Relaxed point defects in Y5Si3 (P63/mcm)

Each is one defect in a periodic cell, named by the atoms that it adds and removes. Nearby atoms may have rearranged, and its site needn't be the most stable one. Unless it was free, the lattice is the bulk crystal's, which may come from another functional.

One Y vacancy (Si18Y29), relaxed in r2SCAN+rVV10:
47
Lattice="8.4378 0 -6.3709 -4.2189 7.3074 -6.3709 4.2189 7.3074 6.3709" pbc="T T T"
Si 6.702 2.807 -7.975
Y 2.188 7.301 -7.982
Y 5.241 9.1 -8.024
Si 6.761 11.739 -8.036
Si -0.894 7.291 -7.94
Y 5.315 5.467 -7.849
Y 0.064 9.706 -6.371
Y 0 4.872 -6.302
Y 7.392 1.869 -4.893
Y 6.361 7.278 -4.893
Si 5.782 4.4 -4.767
Si 9.358 7.407 -4.767
Y 3.209 9.069 -4.76
Si 5.868 10.195 -4.802
Si 1.676 11.743 -4.802
Y 7.417 12.859 -4.76
Si 1.652 2.89 -4.706
Y 3.177 5.526 -4.717
Y -2.155 7.296 -4.717
Si 0.89 7.293 -4.706
Y 8.438 4.872 -3.437
Y 4.219 2.384 -3.185
Y 0.045 9.769 -3.185
Y 8.393 9.769 -3.185
Y 4.219 12.179 -3.185
Y 0 4.872 -2.933
Si 6.786 2.89 -1.665
Y 5.261 5.526 -1.654
Si 7.548 7.293 -1.665
Y 10.593 7.296 -1.654
Si 2.656 4.4 -1.604
Si -0.92 7.407 -1.604
Y 5.229 9.069 -1.611
Si 2.57 10.195 -1.569
Si 6.761 11.743 -1.569
Y 1.021 12.859 -1.611
Y 1.046 1.869 -1.478
Y 2.077 7.278 -1.478
Y 8.438 4.872 -0.069
Y 8.374 9.706 0
Y 0 9.817 0
Y 3.123 5.467 1.478
Si 1.736 2.807 1.604
Y 6.25 7.301 1.611
Si 9.332 7.291 1.569
Y 3.197 9.1 1.654
Si 1.677 11.739 1.665

One Si vacancy (Si17Y30), relaxed in r2SCAN+rVV10:
47
Lattice="8.4378 0 -6.3709 -4.2189 7.3074 -6.3709 4.2189 7.3074 6.3709" pbc="T T T"
Y 2.151 7.307 -8.105
Si 6.774 2.869 -7.956
Y 5.242 5.52 -7.971
Y 5.242 9.094 -7.971
Si 6.774 11.745 -7.956
Si -0.86 7.307 -7.892
Y 8.435 4.853 -6.368
Y 8.435 9.761 -6.368
Y 7.42 1.784 -4.79
Si 1.67 2.88 -4.776
Si 5.853 4.441 -4.783
Y 3.18 5.502 -4.79
Y -2.113 7.307 -4.762
Y 6.262 7.307 -4.786
Si 9.334 7.307 -4.784
Y 3.18 9.113 -4.79
Si 5.853 10.174 -4.783
Si 1.67 11.735 -4.776
Y 7.42 12.831 -4.79
Y 4.207 2.445 -3.182
Y 0.005 4.807 -3.152
Y 8.44 4.868 -3.189
Y 8.44 9.747 -3.189
Y 0.005 9.807 -3.152
Y 4.207 12.17 -3.182
Y 1.037 1.767 -1.562
Si 6.775 2.879 -1.596
Si 2.546 4.433 -1.594
Y 5.232 5.535 -1.615
Si -0.884 7.307 -1.646
Si 7.522 7.307 -1.611
Y 10.588 7.307 -1.595
Y 5.232 9.08 -1.615
Si 2.546 10.182 -1.594
Si 6.775 11.735 -1.596
Y 1.037 12.847 -1.562
Y 2.139 7.307 -1.456
Y 4.224 2.505 -0.027
Y 8.431 4.89 -0.006
Y 8.431 9.725 -0.006
Y 4.224 12.11 -0.027
Si 1.682 2.866 1.597
Y 3.193 5.537 1.614
Y 6.276 7.307 1.586
Si 9.345 7.307 1.606
Y 3.193 9.077 1.614
Si 1.682 11.748 1.597
